Relaxed structures from a DFT study of interstitial H near the interface of SiO2 on Si(001) under 1.5% biaxial compression

They can include metastable forms and reference structures, such as a clean host or a free molecule. Learned potentials proposed many of the starting structures, and made any amorphous part.

A periodic cell (H7O69Si133, charge -1), relaxed in r2SCAN:
209
Lattice="10.7253 0 0 0 10.7253 0 0.5164 0.1638 30.357" pbc="T T T"
O 2.783 8.071 0.138
O 8.2 2.676 0.227
Si 4.368 4.047 0.619
Si 1.63 6.993 0.602
Si 3.892 9.191 0.616
Si 1.277 1.323 0.719
Si 7.149 1.537 0.785
Si 9.312 3.743 0.806
Si 7.341 7.272 0.772
Si 9.009 8.979 0.768
Si 2.779 5.315 1.843
Si 2.802 0.058 1.966
Si 8.219 5.449 1.979
Si 0.108 8.096 1.989
Si 5.498 8.096 1.963
Si 5.609 2.74 2.08
Si 8.186 10.69 2.137
Si 0.037 2.598 2.199
Si 4.162 6.652 3.278
Si 4.176 1.372 3.358
Si 1.481 4.031 3.354
Si 6.909 4.107 3.429
Si 9.586 6.698 3.409
Si 1.461 9.438 3.368
Si 6.743 9.421 3.451
Si 9.496 1.256 3.563
Si 2.826 2.699 4.739
Si 2.826 8.03 4.671
Si 8.168 8.044 4.74
Si 5.456 0.044 4.816
Si 8.179 2.702 4.817
Si 0.176 5.357 4.784
Si 5.489 5.388 4.757
Si 0.167 10.685 4.86
Si 4.167 4.03 6.133
Si 1.516 6.718 6.127
Si 6.841 6.713 6.141
Si 4.125 9.366 6.124
Si 1.501 1.353 6.157
Si 6.825 1.371 6.178
Si 9.555 4.015 6.165
Si 9.506 9.35 6.169
Si 0.153 2.67 7.543
Si 5.491 2.703 7.538
Si 2.84 5.373 7.518
Si 8.187 5.354 7.508
Si 0.145 8.019 7.516
Si 5.493 8.052 7.51
Si 2.811 10.711 7.52
Si 8.182 10.731 7.526
Si 4.153 1.339 8.88
Si 9.526 1.332 8.924
Si 1.505 4.013 8.891
Si 6.857 4.022 8.91
Si 4.177 6.707 8.915
Si 9.54 6.672 8.887
Si 1.467 9.373 8.9
Si 6.832 9.39 8.89
Si 8.184 8.019 10.228
Si 5.485 10.74 10.249
Si 2.839 2.676 10.276
Si 8.179 2.673 10.304
Si 10.882 5.329 10.258
Si 5.527 5.362 10.286
Si 2.816 8.046 10.284
Si 10.869 10.707 10.292
Si 1.498 6.65 11.641
Si 9.503 9.339 11.62
Si 4.155 9.422 11.644
Si 1.513 1.323 11.651
Si 6.788 1.337 11.66
Si 4.191 4.01 11.659
Si 9.557 4.011 11.663
Si 6.877 6.701 11.656
Si 10.905 2.653 13.014
Si 2.881 5.356 13.041
Si 8.225 5.358 13.043
Si 10.828 7.957 12.97
Si 5.514 8.077 12.967
Si 8.104 10.647 12.957
Si 5.476 2.678 13.096
Si 2.842 10.743 13.08
Si 9.471 1.26 14.232
Si 1.472 9.267 14.287
Si 1.558 3.978 14.397
Si 6.876 4.035 14.416
Si 4.235 6.765 14.38
Si 6.803 9.351 14.434
Si 9.535 6.695 14.473
Si 4.162 1.347 14.552
Si 10.745 10.531 15.547
Si 8.226 2.607 15.675
Si 10.958 5.334 15.749
Si 5.717 5.568 15.744
Si 2.847 8.079 15.744
Si 8.126 8.007 15.835
Si 2.998 2.877 15.945
Si 5.517 10.699 15.877
O 1.028 0.823 16.346
Si 9.919 3.621 16.906
Si 4.194 4.505 17.027
Si 7.169 1.107 17.136
Si 1.803 6.475 17.082
Si 9.285 9.559 17.079
Si 4.035 9.465 17.199
Si 0.756 1.989 17.437
O 2.282 2.563 17.445
Si 6.795 6.867 17.367
O 8.376 0.099 17.567
O 3.013 5.499 17.582
H 3.085 10.435 17.816
O 4.971 3.936 18.334
H 9.484 3.999 18.258
O 1.132 7.064 18.442
O 9.924 8.85 18.405
O 6.663 1.917 18.452
Si 5.519 8.373 18.634
O 10.918 1.307 18.785
Si 6.207 3.298 19.139
O 9.452 6.292 19.13
Si 10.494 7.534 19.159
O 7.462 4.323 19.251
Si 7.87 5.909 19.319
O 6.559 9.353 19.252
O 4.738 7.347 19.705
Si 10.566 1.261 20.353
O 5.655 3.01 20.616
O 8.975 1.159 20.704
O 10.852 7.973 20.675
O 7.625 6.302 20.899
O 0.54 10.636 20.913
O 0.451 2.603 20.996
O 3.059 3.167 21.221
Si 4.441 7.511 21.274
O 4.262 0.873 21.384
Si 4.468 2.461 21.544
O 2.933 6.999 21.588
Si 10.643 9.299 21.572
O 4.554 9.048 21.711
O 6.702 10.752 21.748
Si 8.281 0.208 21.839
O 9.049 9.506 21.801
Si 1.581 3.317 21.883
O 1.274 4.918 21.912
Si 5.154 10.468 22.13
O 5.441 6.649 22.222
Si 6.952 6.109 22.353
Si 2.228 6.006 22.63
O 6.957 4.553 22.843
O 0.671 9.135 22.983
O 4.988 2.745 23.061
O 8.605 0.882 23.288
O 1.496 2.628 23.346
O 3.383 5.185 23.419
O 7.695 6.944 23.543
H 5.006 10.591 23.583
Si 6.13 3.58 23.84
O 1.412 6.772 23.787
H 2.004 3.014 24.066
Si 0.681 8.131 24.229
O 7.089 2.556 24.639
Si 7.968 1.201 24.723
O 9.919 7.753 24.673
Si 3.871 5.091 24.943
Si 8.47 7.149 24.943
O 5.368 4.492 24.951
O 7.053 10.675 25.234
O 1.43 8.838 25.455
O 2.792 4.08 25.628
O 8.602 5.728 25.734
O 3.886 6.532 25.658
O 9.191 1.433 25.756
O 7.753 8.207 25.942
O 5.266 8.785 26.062
Si 6.748 9.435 26.226
H 2.877 10.663 26.407
O 0.74 2.654 26.473
Si 4.384 7.605 26.755
Si 2.109 9.469 26.767
Si 9.961 2.221 26.921
Si 2.028 3.51 26.925
Si 8.815 5.168 27.235
O 9.156 3.585 27.261
O 3.094 8.331 27.402
O 3.048 2.537 27.714
O 5.179 4.116 27.729
O 6.882 10.002 27.748
O 0.969 9.865 27.841
O 1.639 4.754 27.875
O 5.232 6.793 27.881
O 5.35 1.417 28.018
O 10.033 5.989 27.952
O 7.464 5.389 28.083
O 10.076 1.222 28.195
Si 4.518 2.761 28.337
Si 5.894 5.416 28.408
Si 6.094 0.206 28.807
Si 0.565 5.476 28.841
Si 10.789 10.669 28.899
O 1.332 6.665 29.615
O 9.721 9.637 29.552
O 5.015 10.025 29.605
H 7.582 7.204 29.695
O 7.118 0.886 29.841
O 4.427 3.015 29.934
O 10.732 4.39 29.894
O 5.682 5.301 30.021
O 0.944 0.427 30.16
H 2.326 2.492 30.154

A periodic cell (H7O69Si133, charge -1), relaxed in r2SCAN:
209
Lattice="10.7253 0 0 0 10.7253 0 0.5164 0.1638 30.357" pbc="T T T"
O 2.75 8.075 0.15
O 8.165 2.683 0.237
Si 4.348 4.044 0.629
Si 1.598 6.99 0.594
Si 3.854 9.202 0.614
Si 1.263 1.315 0.7
Si 7.328 7.283 0.75
Si 8.998 8.993 0.746
Si 7.119 1.55 0.807
Si 9.29 3.747 0.791
Si 2.756 5.318 1.841
Si 5.479 8.102 1.942
Si 2.776 0.063 1.977
Si 8.197 5.459 1.965
Si 0.084 8.102 1.986
Si 5.582 2.747 2.104
Si 8.172 10.694 2.135
Si 10.735 2.589 2.182
Si 1.456 4.024 3.341
Si 4.143 6.66 3.266
Si 4.154 1.371 3.369
Si 6.89 4.123 3.43
Si 9.562 6.701 3.402
Si 1.434 9.442 3.37
Si 6.724 9.42 3.439
Si 9.477 1.26 3.563
Si 2.801 2.703 4.738
Si 2.807 8.034 4.664
Si 8.146 8.047 4.733
Si 5.44 0.041 4.813
Si 8.161 2.71 4.812
Si 0.155 5.355 4.772
Si 5.468 5.402 4.755
Si 0.144 10.69 4.864
Si 4.145 4.037 6.126
Si 1.497 6.717 6.114
Si 6.821 6.723 6.142
Si 4.106 9.367 6.121
Si 1.481 1.358 6.158
Si 6.806 1.374 6.17
Si 9.537 4.019 6.162
Si 9.481 9.352 6.165
Si 0.135 2.674 7.543
Si 5.472 2.708 7.528
Si 2.818 5.378 7.512
Si 8.169 5.36 7.504
Si 10.851 8.02 7.504
Si 5.473 8.061 7.513
Si 2.795 10.715 7.517
Si 8.16 10.734 7.522
Si 4.137 1.346 8.876
Si 9.506 1.332 8.918
Si 1.488 4.018 8.891
Si 6.839 4.025 8.9
Si 4.157 6.708 8.91
Si 9.524 6.678 8.882
Si 1.447 9.373 8.889
Si 6.808 9.404 8.896
Si 8.163 8.024 10.22
Si 2.827 2.68 10.273
Si 8.163 2.679 10.295
Si 10.863 5.334 10.258
Si 5.509 5.361 10.279
Si 2.797 8.05 10.274
Si 10.848 10.704 10.283
Si 5.469 10.762 10.261
Si 1.491 1.325 11.634
Si 1.485 6.654 11.636
Si 6.863 6.697 11.645
Si 9.477 9.341 11.615
Si 4.131 9.43 11.633
Si 6.78 1.365 11.675
Si 4.184 4.009 11.661
Si 9.537 4.011 11.658
Si 5.501 8.083 12.941
Si 10.891 2.655 13.003
Si 2.868 5.352 13.032
Si 8.201 5.35 13.042
Si 10.795 7.946 12.958
Si 8.097 10.665 12.96
Si 5.481 2.713 13.129
Si 2.811 10.747 13.066
Si 9.46 1.28 14.245
Si 1.415 9.281 14.26
Si 1.546 3.97 14.385
Si 4.231 6.771 14.352
Si 6.786 9.353 14.409
Si 4.139 1.352 14.526
Si 6.873 4.083 14.49
Si 9.525 6.661 14.468
Si 10.739 10.564 15.564
Si 8.238 2.616 15.716
Si 2.781 8.045 15.665
Si 10.934 5.286 15.757
Si 5.708 5.669 15.809
Si 8.149 8.032 15.793
Si 5.482 10.69 15.846
Si 3.009 2.889 15.917
O 1.087 0.807 16.334
Si 9.966 3.558 16.968
Si 4.183 4.527 17.017
Si 1.776 6.457 17.044
Si 7.133 1.091 17.107
Si 3.929 9.449 17.104
Si 9.284 9.565 17.076
O 2.341 2.552 17.435
Si 6.844 6.996 17.441
Si 0.832 1.938 17.471
O 2.995 5.511 17.577
O 8.23 10.706 17.608
H 3.018 10.394 17.803
O 4.942 3.912 18.307
H 9.597 3.945 18.336
O 6.604 1.871 18.43
O 1.127 7.11 18.377
O 9.859 8.825 18.412
Si 5.33 8.387 18.607
O 0.325 1.201 18.813
O 7.483 4.298 19.036
Si 6.209 3.296 19.083
O 9.477 6.259 19.093
Si 10.499 7.521 19.145
Si 7.902 5.857 19.301
O 5.889 9.707 19.432
O 4.821 7.337 19.763
Si 10.714 1.226 20.403
O 5.737 3.068 20.586
O 10.909 7.941 20.641
O 9.12 1.214 20.737
O 4.441 0.803 20.885
O 7.624 6.131 20.866
Si 5.484 10.296 20.902
O 0.606 2.596 20.959
O 0.618 10.585 21.018
O 3.165 3.042 21.223
Si 4.583 2.327 21.439
Si 4.582 7.515 21.374
O 6.809 0.155 21.59
Si 10.635 9.227 21.588
O 9.033 9.479 21.567
O 3.065 7.06 21.657
O 4.796 9.085 21.72
Si 8.39 0.217 21.812
Si 1.709 3.314 21.886
O 1.455 4.927 21.861
O 5.582 6.651 22.279
Si 7.047 5.945 22.394
Si 2.363 6.007 22.659
O 6.842 4.371 22.761
O 5.071 2.413 22.977
O 0.45 8.974 23.057
O 8.678 0.716 23.312
O 1.548 2.655 23.347
O 3.512 5.139 23.401
O 7.965 6.6 23.493
Si 6.124 3.358 23.793
O 1.589 6.78 23.817
H 1.958 3.067 24.115
H 8.453 8.667 24.151
Si 0.735 8.047 24.349
O 7.15 2.407 24.578
Si 8.016 1.058 24.746
O 5.329 4.188 24.936
Si 3.939 4.994 24.948
Si 8.551 7.359 24.905
O 10.202 7.443 25.09
O 7.08 10.582 25.295
O 1.598 8.969 25.351
O 2.749 4.099 25.607
O 8.49 5.794 25.738
O 4.082 6.423 25.664
O 9.231 1.366 25.765
O 5.284 8.766 26.119
O 7.776 8.095 26.245
Si 6.8 9.353 26.326
O 0.74 2.652 26.449
H 3.01 10.632 26.59
Si 4.435 7.55 26.772
Si 2.175 9.444 26.775
Si 9.958 2.232 26.906
Si 2.005 3.524 26.917
O 9.156 3.598 27.208
Si 8.777 5.204 27.173
O 3.073 8.207 27.361
O 3.033 2.559 27.709
O 5.146 4.151 27.754
O 0.974 9.822 27.805
O 6.862 10.018 27.822
O 1.619 4.758 27.879
O 5.338 1.451 28.029
O 9.997 5.985 27.964
O 5.248 6.801 27.964
O 10.113 1.238 28.195
O 7.48 5.319 28.156
Si 4.496 2.787 28.339
Si 5.919 5.414 28.446
Si 6.048 0.231 28.826
Si 0.527 5.477 28.824
Si 10.814 10.658 28.857
O 9.732 9.654 29.544
O 1.297 6.659 29.624
O 4.935 10.071 29.613
H 7.574 7.207 29.675
O 7.048 0.894 29.899
O 4.4 3.021 29.946
O 10.73 4.385 29.903
O 0.992 0.393 30.124
O 5.691 5.29 30.067
H 2.311 2.507 30.163

A periodic cell (H7O69Si133, charge -1), relaxed in r2SCAN:
209
Lattice="10.7253 0 0 0 10.7253 0 0.5164 0.1638 30.357" pbc="T T T"
O 2.803 8.038 0.149
O 8.199 2.653 0.22
Si 1.245 1.256 0.647
Si 1.632 6.987 0.62
Si 3.976 9.1 0.606
Si 7.13 1.503 0.711
Si 4.391 3.968 0.704
Si 8.988 8.946 0.74
Si 9.327 3.713 0.769
Si 7.329 7.23 0.775
Si 2.803 5.308 1.849
Si 2.831 0.024 1.879
Si 8.23 5.413 1.959
Si 5.51 8.029 2.021
Si 0.103 8.095 1.985
Si 5.626 2.653 2.12
Si 8.163 10.663 2.094
Si 0.056 2.563 2.159
Si 1.487 4.005 3.328
Si 4.158 6.616 3.315
Si 1.48 9.439 3.329
Si 4.161 1.312 3.352
Si 6.918 4.078 3.417
Si 9.586 6.678 3.391
Si 9.486 1.237 3.517
Si 6.751 9.402 3.451
Si 2.827 2.674 4.719
Si 2.821 8.024 4.663
Si 8.177 8.027 4.729
Si 8.191 2.682 4.8
Si 0.18 5.335 4.761
Si 5.499 5.352 4.763
Si 0.17 10.68 4.821
Si 5.45 10.736 4.816
Si 1.493 1.344 6.137
Si 4.166 4.002 6.123
Si 9.56 4.002 6.15
Si 1.511 6.704 6.107
Si 6.843 6.703 6.133
Si 4.12 9.346 6.126
Si 9.517 9.341 6.144
Si 6.823 1.356 6.157
Si 0.157 2.663 7.531
Si 5.495 2.687 7.526
Si 8.192 5.346 7.492
Si 2.84 5.363 7.497
Si 0.146 8.011 7.498
Si 5.492 8.041 7.506
Si 2.806 10.707 7.505
Si 8.184 10.72 7.502
Si 4.148 1.336 8.867
Si 9.522 1.326 8.902
Si 1.505 4.012 8.879
Si 6.857 4.019 8.89
Si 4.172 6.697 8.901
Si 9.538 6.672 8.872
Si 1.462 9.369 8.881
Si 6.828 9.395 8.879
Si 10.879 5.332 10.245
Si 8.178 8.021 10.21
Si 5.484 10.755 10.245
Si 2.844 2.679 10.263
Si 8.183 2.677 10.281
Si 5.527 5.358 10.269
Si 2.813 8.048 10.263
Si 10.862 10.703 10.272
Si 1.502 1.329 11.624
Si 9.549 4.016 11.648
Si 1.494 6.659 11.622
Si 6.873 6.702 11.637
Si 9.488 9.345 11.603
Si 4.146 9.43 11.621
Si 6.791 1.368 11.653
Si 4.198 4.015 11.65
Si 10.803 7.951 12.946
Si 5.513 8.089 12.937
Si 8.101 10.671 12.941
Si 10.904 2.664 12.993
Si 2.882 5.366 13.016
Si 8.215 5.36 13.033
Si 5.502 2.723 13.11
Si 2.826 10.752 13.052
Si 9.457 1.293 14.222
Si 1.426 9.285 14.244
Si 4.234 6.785 14.35
Si 1.557 3.994 14.367
Si 6.795 9.369 14.4
Si 4.159 1.367 14.5
Si 6.882 4.1 14.481
Si 9.526 6.682 14.464
Si 10.751 10.585 15.529
Si 8.252 2.637 15.703
Si 10.949 5.318 15.742
Si 2.789 8.065 15.668
Si 5.719 5.691 15.803
Si 8.155 8.062 15.799
Si 5.496 10.715 15.832
Si 3.045 2.922 15.877
O 1.115 0.866 16.23
Si 9.984 3.589 16.945
Si 4.195 4.552 17.014
Si 7.146 1.118 17.095
Si 1.781 6.482 17.052
Si 3.93 9.492 17.092
Si 9.305 9.602 17.067
Si 0.867 1.974 17.389
O 2.379 2.572 17.392
Si 6.818 7.039 17.444
O 2.999 5.527 17.575
O 8.242 10.734 17.598
H 3.008 10.444 17.767
O 4.947 3.938 18.311
H 9.628 3.96 18.323
O 6.608 1.896 18.418
O 1.126 7.124 18.392
O 9.874 8.863 18.407
Si 5.283 8.42 18.63
O 0.373 1.198 18.708
O 7.498 4.327 19.012
Si 6.223 3.322 19.072
O 9.467 6.306 19.11
Si 10.501 7.561 19.151
Si 7.892 5.893 19.271
O 5.898 9.71 19.459
O 4.68 7.41 19.781
Si 10.758 1.263 20.288
O 9.158 1.21 20.567
O 5.777 3.104 20.587
O 10.89 8.004 20.649
O 0.637 2.64 20.845
O 7.568 6.171 20.832
O 4.5 0.827 20.92
Si 5.539 10.316 20.936
O 0.691 10.647 20.922
O 3.196 3.063 21.192
Si 4.617 2.364 21.438
Si 4.498 7.572 21.402
O 6.886 0.171 21.58
Si 10.731 9.327 21.577
O 1.477 4.969 21.742
O 9.142 9.601 21.739
Si 8.465 0.352 21.777
Si 1.721 3.355 21.802
O 2.973 7.207 21.781
O 4.856 9.109 21.772
O 5.477 6.598 22.227
Si 6.968 5.977 22.336
Si 2.241 6.061 22.664
O 6.902 4.432 22.817
O 5.081 2.496 22.978
O 0.696 9.106 22.996
O 8.773 1.11 23.15
O 1.508 2.723 23.269
O 3.392 5.239 23.445
O 7.862 6.788 23.391
Si 6.132 3.408 23.826
O 1.244 6.697 23.756
H 1.941 3.096 24.044
Si 0.607 8.103 24.257
O 7.112 2.442 24.64
Si 8.155 1.182 24.662
O 9.825 7.869 24.717
O 5.315 4.298 24.908
Si 8.383 7.168 24.886
Si 3.898 5.061 24.963
H 5.382 9.995 25.142
O 7.586 10.51 25.098
O 1.439 8.761 25.447
O 9.371 1.621 25.63
O 2.76 4.104 25.62
O 7.367 8.111 25.647
O 8.625 5.77 25.718
O 4.026 6.463 25.717
Si 6.486 9.498 26.004
O 0.725 2.785 26.567
H 2.983 10.387 26.581
Si 2.07 9.273 26.84
Si 9.951 2.302 26.939
O 5.309 8.529 26.864
Si 2.019 3.626 26.965
Si 4.281 7.373 27.056
Si 8.764 5.222 27.228
O 9.087 3.63 27.319
O 2.838 8 27.5
O 6.905 10.253 27.483
O 3.006 2.664 27.78
O 0.882 9.799 27.816
O 5.432 3.793 27.856
O 1.642 4.914 27.858
O 7.382 5.526 28.008
O 9.967 6.03 27.997
O 4.997 1.172 28.218
O 10.045 1.223 28.161
O 4.791 6.327 28.204
Si 4.458 2.649 28.456
Si 5.898 5.208 28.516
Si 6.106 10.831 28.727
Si 0.525 5.524 28.844
Si 10.715 10.639 28.851
O 9.635 9.624 29.529
O 5.298 9.745 29.642
O 7.082 0.938 29.739
O 1.241 6.69 29.697
H 7.515 7.179 29.709
O 10.739 4.364 29.856
H 2.22 2.412 30.039
O 4.303 3.006 30.038
O 0.866 0.351 30.15
O 5.91 5.059 30.147

A periodic cell (H7O69Si133, charge +1), relaxed in r2SCAN:
209
Lattice="10.7253 0 0 0 10.7253 0 0.5164 0.1638 30.357" pbc="T T T"
O 2.759 8.057 0.133
O 8.169 2.654 0.227
Si 4.34 4.026 0.607
Si 1.613 6.973 0.599
Si 3.873 9.174 0.607
Si 1.251 1.286 0.709
Si 7.127 1.505 0.778
Si 9.28 3.717 0.815
Si 7.314 7.243 0.785
Si 8.981 8.945 0.782
Si 2.763 5.301 1.844
Si 2.784 0.039 1.964
Si 8.191 5.424 1.992
Si 0.086 8.07 1.992
Si 5.472 8.081 1.966
Si 5.579 2.712 2.067
Si 8.164 10.669 2.142
Si 10.742 2.572 2.194
Si 1.456 4.014 3.348
Si 4.136 6.641 3.283
Si 4.151 1.356 3.359
Si 6.872 4.084 3.429
Si 9.561 6.679 3.415
Si 1.436 9.422 3.366
Si 6.717 9.407 3.455
Si 9.471 1.242 3.567
Si 2.802 2.688 4.737
Si 2.799 8.019 4.676
Si 8.145 8.033 4.741
Si 5.432 0.034 4.821
Si 8.152 2.69 4.822
Si 0.155 5.341 4.787
Si 5.463 5.377 4.761
Si 0.143 10.672 4.862
Si 4.137 4.023 6.136
Si 1.49 6.708 6.132
Si 6.816 6.708 6.145
Si 4.097 9.36 6.129
Si 1.476 1.346 6.155
Si 6.796 1.362 6.187
Si 9.529 4.007 6.169
Si 9.478 9.342 6.173
Si 0.132 2.663 7.545
Si 5.461 2.702 7.545
Si 2.815 5.367 7.525
Si 8.165 5.355 7.512
Si 10.844 8.014 7.521
Si 5.468 8.052 7.515
Si 2.786 10.71 7.525
Si 8.157 10.724 7.533
Si 4.117 1.345 8.892
Si 9.502 1.33 8.926
Si 1.48 4.008 8.901
Si 6.832 4.026 8.91
Si 4.153 6.706 8.917
Si 9.512 6.677 8.899
Si 1.438 9.374 8.902
Si 6.8 9.395 8.904
Si 8.152 8.026 10.243
Si 2.808 2.677 10.301
Si 8.161 2.683 10.299
Si 10.855 5.328 10.264
Si 5.508 5.368 10.293
Si 2.792 8.051 10.278
Si 10.84 10.706 10.299
Si 5.46 10.762 10.264
Si 1.475 6.657 11.634
Si 4.125 9.432 11.638
Si 9.463 9.353 11.636
Si 1.464 1.326 11.674
Si 6.773 1.372 11.67
Si 4.179 4.019 11.669
Si 9.525 4.015 11.672
Si 6.856 6.702 11.678
Si 10.848 2.66 13.043
Si 2.861 5.365 13.032
Si 10.781 7.942 12.957
Si 5.491 8.099 12.965
Si 8.074 10.685 12.978
Si 5.495 2.73 13.127
Si 8.209 5.358 13.073
Si 2.807 10.738 13.079
Si 9.389 1.303 14.308
Si 1.399 9.265 14.26
Si 1.527 3.993 14.377
Si 4.212 6.788 14.365
Si 6.782 9.372 14.44
Si 4.151 1.371 14.503
Si 6.866 4.103 14.521
Si 9.529 6.681 14.501
Si 10.74 10.585 15.538
Si 2.749 8.034 15.691
Si 8.212 2.685 15.839
Si 10.96 5.317 15.785
Si 5.713 5.712 15.815
Si 8.163 8.072 15.832
Si 3.019 2.911 15.856
Si 5.457 10.716 15.869
O 1.129 0.868 16.202
Si 10.016 3.596 17.014
Si 4.207 4.512 16.969
Si 1.82 6.429 17.113
Si 3.869 9.486 17.09
Si 9.337 9.597 17.102
Si 7.14 1.063 17.156
Si 0.884 1.953 17.379
O 2.395 2.551 17.398
Si 6.819 7.045 17.468
O 3.053 5.478 17.645
O 8.273 10.737 17.678
H 2.977 10.426 17.823
O 5.044 3.719 18.153
H 9.748 3.96 18.415
O 9.921 8.851 18.436
O 1.166 7.071 18.459
Si 5.305 8.484 18.578
O 0.38 1.123 18.675
O 6.59 1.689 18.799
O 7.562 4.316 18.965
Si 6.264 3.385 19.108
O 9.481 6.314 19.171
Si 10.54 7.549 19.184
O 5.994 9.866 19.207
Si 7.909 5.909 19.306
O 4.803 7.61 19.862
Si 6.019 0.495 20.019
Si 10.916 1.286 20.267
O 4.661 1.149 20.579
O 5.812 3.431 20.633
O 9.37 1.405 20.745
O 0.874 2.677 20.656
O 10.926 8.01 20.684
O 7.576 6.125 20.888
O 0.797 10.658 20.924
O 7.04 0.468 21.227
O 3.271 3.255 21.302
Si 4.683 2.561 21.419
Si 4.511 7.687 21.454
Si 10.779 9.359 21.56
O 1.413 5.031 21.739
O 2.994 7.202 21.724
O 9.185 9.682 21.656
Si 8.554 0.441 21.758
Si 1.734 3.436 21.774
O 4.728 9.242 21.86
O 5.503 6.723 22.289
Si 6.971 6.057 22.401
Si 2.256 6.09 22.628
H 4.594 9.524 22.767
O 5.206 2.467 22.939
O 6.899 4.529 22.941
O 0.675 9.162 23.018
O 1.403 2.728 23.183
O 8.578 0.921 23.281
O 3.38 5.218 23.398
O 7.823 6.899 23.494
O 1.341 6.761 23.762
Si 6.122 3.452 23.872
H 1.724 3.102 24.012
Si 0.678 8.143 24.265
O 7.111 2.518 24.725
Si 7.953 1.141 24.755
O 9.923 7.807 24.75
O 5.206 4.25 24.929
Si 3.796 5.024 24.941
Si 8.494 7.123 24.958
O 7.007 10.601 25.15
O 1.504 8.835 25.44
O 2.626 4.09 25.564
O 8.617 5.694 25.722
O 3.923 6.451 25.665
O 9.176 1.313 25.788
O 7.689 8.15 25.912
O 5.213 8.749 26.026
Si 6.7 9.392 26.2
O 0.708 2.581 26.463
H 2.908 10.62 26.512
Si 4.379 7.551 26.763
Si 2.118 9.424 26.814
Si 9.936 2.152 26.939
Si 1.98 3.465 26.911
O 9.129 3.525 27.229
Si 8.817 5.116 27.228
O 3.076 8.246 27.415
O 3.067 2.514 27.623
O 5.173 4.113 27.711
O 6.843 9.993 27.7
O 0.935 9.799 27.842
O 1.621 4.681 27.901
O 10.04 5.936 27.927
O 5.262 6.782 27.88
O 5.348 1.413 28.017
O 7.47 5.351 28.073
O 10.065 1.174 28.222
Si 4.506 2.755 28.312
Si 5.903 5.392 28.413
Si 6.076 0.186 28.795
Si 0.554 5.436 28.851
Si 10.768 10.608 28.916
O 1.325 6.631 29.61
O 9.691 9.586 29.56
O 4.996 10 29.588
H 7.563 7.179 29.705
O 7.114 0.842 29.831
O 4.369 3.021 29.904
O 10.695 4.371 29.905
O 5.682 5.271 30.021
H 2.279 2.438 30.114
O 0.932 0.354 30.174
